Relaxed structures from a DFT study of HfCl4 adsorbed on bare Ir(111)

They can include metastable forms and reference structures, such as a clean host or a free molecule. Learned potentials proposed many of the starting structures, and made any amorphous part.

A slab (Cl4HfIr64), relaxed in r2SCAN+rVV10 with the first 32 atoms held:
69
Lattice="10.8437 0 0 -5.4218 9.3909 0 0 0 28" pbc="T T F"
Ir 0 1.565 5
Ir 2.711 1.565 5
Ir 5.422 1.565 5
Ir 8.133 1.565 5
Ir -1.355 3.913 5
Ir 1.355 3.913 5
Ir 4.066 3.913 5
Ir 6.777 3.913 5
Ir -2.711 6.261 5
Ir 0 6.261 5
Ir 2.711 6.261 5
Ir 5.422 6.261 5
Ir -4.066 8.608 5
Ir -1.355 8.608 5
Ir 1.355 8.608 5
Ir 4.066 8.608 5
Ir 1.355 0.783 7.213
Ir 4.066 0.783 7.213
Ir 6.777 0.783 7.213
Ir 9.488 0.783 7.213
Ir 0 3.13 7.213
Ir 2.711 3.13 7.213
Ir 5.422 3.13 7.213
Ir 8.133 3.13 7.213
Ir -1.355 5.478 7.213
Ir 1.355 5.478 7.213
Ir 4.066 5.478 7.213
Ir 6.777 5.478 7.213
Ir -2.711 7.826 7.213
Ir 0 7.826 7.213
Ir 2.711 7.826 7.213
Ir 5.422 7.826 7.213
Ir 4.074 2.342 9.383
Ir 6.783 2.342 9.378
Ir -1.349 2.351 9.385
Ir 1.366 2.351 9.384
Ir -2.702 4.696 9.38
Ir 0.014 4.686 9.361
Ir 2.714 4.706 9.403
Ir 5.423 4.696 9.383
Ir -4.055 7.038 9.389
Ir 4.049 7.034 9.415
Ir -1.346 7.051 9.402
Ir -5.417 9.384 9.381
Ir -2.691 9.379 9.406
Ir 0.006 9.371 9.444
Ir 2.713 9.382 9.391
Ir 1.361 7.047 9.45
Ir 5.418 1.608 11.548
Ir 8.152 1.596 11.54
Ir 1.339 3.889 11.547
Ir 4.087 3.9 11.549
Ir 4.103 8.624 11.545
Ir 0.005 1.566 11.559
Ir 2.707 1.586 11.555
Ir -1.351 3.911 11.556
Ir 6.78 3.915 11.557
Ir -2.727 6.238 11.552
Ir -0.034 6.207 11.593
Ir 5.443 6.258 11.556
Ir -4.088 8.612 11.552
Ir -1.382 8.619 11.649
Ir 2.742 6.241 11.658
Ir 1.386 8.669 11.658
Hf 0.429 6.974 13.965
Cl 2.739 6.006 14.103
Cl -1.57 8.486 14.096
Cl 1.664 9.118 14.069
Cl -0.42 5.515 15.573

A slab (Cl4HfIr64), relaxed in rev-vdW-DF2 with the first 32 atoms held:
69
Lattice="10.9141 0 0 -5.4571 9.4519 0 0 0 28.182" pbc="T T F"
Ir 0 1.575 5.033
Ir 2.729 1.575 5.033
Ir 5.457 1.575 5.033
Ir 8.186 1.575 5.033
Ir -1.364 3.938 5.033
Ir 1.364 3.938 5.033
Ir 4.092 3.938 5.033
Ir 6.821 3.938 5.033
Ir -2.729 6.302 5.033
Ir 0 6.302 5.033
Ir 2.729 6.302 5.033
Ir 5.457 6.302 5.033
Ir -4.092 8.664 5.033
Ir -1.364 8.664 5.033
Ir 1.364 8.664 5.033
Ir 4.092 8.664 5.033
Ir 1.364 0.788 7.26
Ir 4.092 0.788 7.26
Ir 6.821 0.788 7.26
Ir 9.55 0.788 7.26
Ir 0 3.15 7.26
Ir 2.729 3.15 7.26
Ir 5.457 3.15 7.26
Ir 8.186 3.15 7.26
Ir -1.364 5.514 7.26
Ir 1.364 5.514 7.26
Ir 4.092 5.514 7.26
Ir 6.821 5.514 7.26
Ir -2.729 7.877 7.26
Ir 0 7.877 7.26
Ir 2.729 7.877 7.26
Ir 5.457 7.877 7.26
Ir -1.358 2.365 9.445
Ir 1.374 2.365 9.444
Ir 4.099 2.358 9.443
Ir 6.827 2.358 9.439
Ir -2.72 4.727 9.441
Ir 0.013 4.717 9.422
Ir 5.458 4.727 9.444
Ir -4.083 7.084 9.449
Ir -5.452 9.446 9.441
Ir 2.731 4.738 9.464
Ir -1.356 7.098 9.464
Ir 1.37 7.093 9.51
Ir 4.075 7.08 9.475
Ir -2.709 9.44 9.467
Ir 0.006 9.432 9.504
Ir 2.73 9.444 9.452
Ir 0.005 1.577 11.634
Ir 2.724 1.597 11.63
Ir 5.454 1.619 11.624
Ir 8.205 1.607 11.616
Ir -1.361 3.936 11.631
Ir 1.348 3.915 11.623
Ir 4.112 3.925 11.625
Ir 6.825 3.941 11.633
Ir -2.746 6.279 11.628
Ir 5.478 6.299 11.632
Ir -4.114 8.668 11.627
Ir 4.129 8.68 11.62
Ir -0.035 6.248 11.667
Ir 2.76 6.283 11.73
Ir -1.391 8.675 11.722
Ir 1.394 8.724 11.729
Hf 0.433 7.027 14.056
Cl 2.747 6.054 14.19
Cl -1.571 8.544 14.183
Cl 1.673 9.175 14.159
Cl -0.421 5.565 15.669

A slab (Cl4HfIr64), relaxed in vdW-DF2 with the first 32 atoms held:
69
Lattice="11.2731 0 0 -5.6365 9.7628 0 0 0 29.1088" pbc="T T F"
Ir 0 1.627 5.198
Ir 2.818 1.627 5.198
Ir 5.637 1.627 5.198
Ir 8.455 1.627 5.198
Ir -1.409 4.068 5.198
Ir 1.409 4.068 5.198
Ir 4.227 4.068 5.198
Ir 7.045 4.068 5.198
Ir -2.818 6.509 5.198
Ir 0 6.509 5.198
Ir 2.818 6.509 5.198
Ir 5.637 6.509 5.198
Ir -4.227 8.949 5.198
Ir -1.409 8.949 5.198
Ir 1.409 8.949 5.198
Ir 4.227 8.949 5.198
Ir 1.409 0.814 7.499
Ir 4.227 0.814 7.499
Ir 7.045 0.814 7.499
Ir 9.864 0.814 7.499
Ir 0 3.254 7.499
Ir 2.818 3.254 7.499
Ir 5.637 3.254 7.499
Ir 8.455 3.254 7.499
Ir -1.409 5.695 7.499
Ir 1.409 5.695 7.499
Ir 4.227 5.695 7.499
Ir 7.045 5.695 7.499
Ir -2.818 8.136 7.499
Ir 0 8.136 7.499
Ir 2.818 8.136 7.499
Ir 5.637 8.136 7.499
Ir 1.415 2.447 9.748
Ir 4.231 2.436 9.747
Ir 7.047 2.436 9.742
Ir -2.812 4.885 9.745
Ir 0.011 4.879 9.728
Ir 5.634 4.885 9.748
Ir 5.637 9.758 9.744
Ir -1.406 2.447 9.75
Ir 2.815 4.896 9.77
Ir -4.219 7.319 9.753
Ir -1.4 7.33 9.771
Ir 1.406 7.327 9.828
Ir 4.2 7.312 9.788
Ir 0 9.739 9.817
Ir -2.801 9.75 9.775
Ir 2.812 9.754 9.761
Ir 0.002 1.629 12.012
Ir 2.808 1.654 12.008
Ir 5.631 1.677 12.001
Ir 8.475 1.663 11.994
Ir 1.384 4.043 11.998
Ir 4.247 4.049 12.001
Ir -1.408 4.071 12.013
Ir 7.047 4.07 12.012
Ir -2.839 6.479 12.003
Ir 5.66 6.508 12.01
Ir -4.259 8.956 12.004
Ir 4.264 8.969 11.998
Ir -0.037 6.454 12.102
Ir 2.859 6.484 12.108
Ir -1.45 8.967 12.099
Ir 1.441 9.024 12.107
Hf 0.408 7.225 14.566
Cl 2.759 6.216 14.695
Cl -1.641 8.754 14.692
Cl 1.67 9.405 14.712
Cl -0.469 5.71 16.17
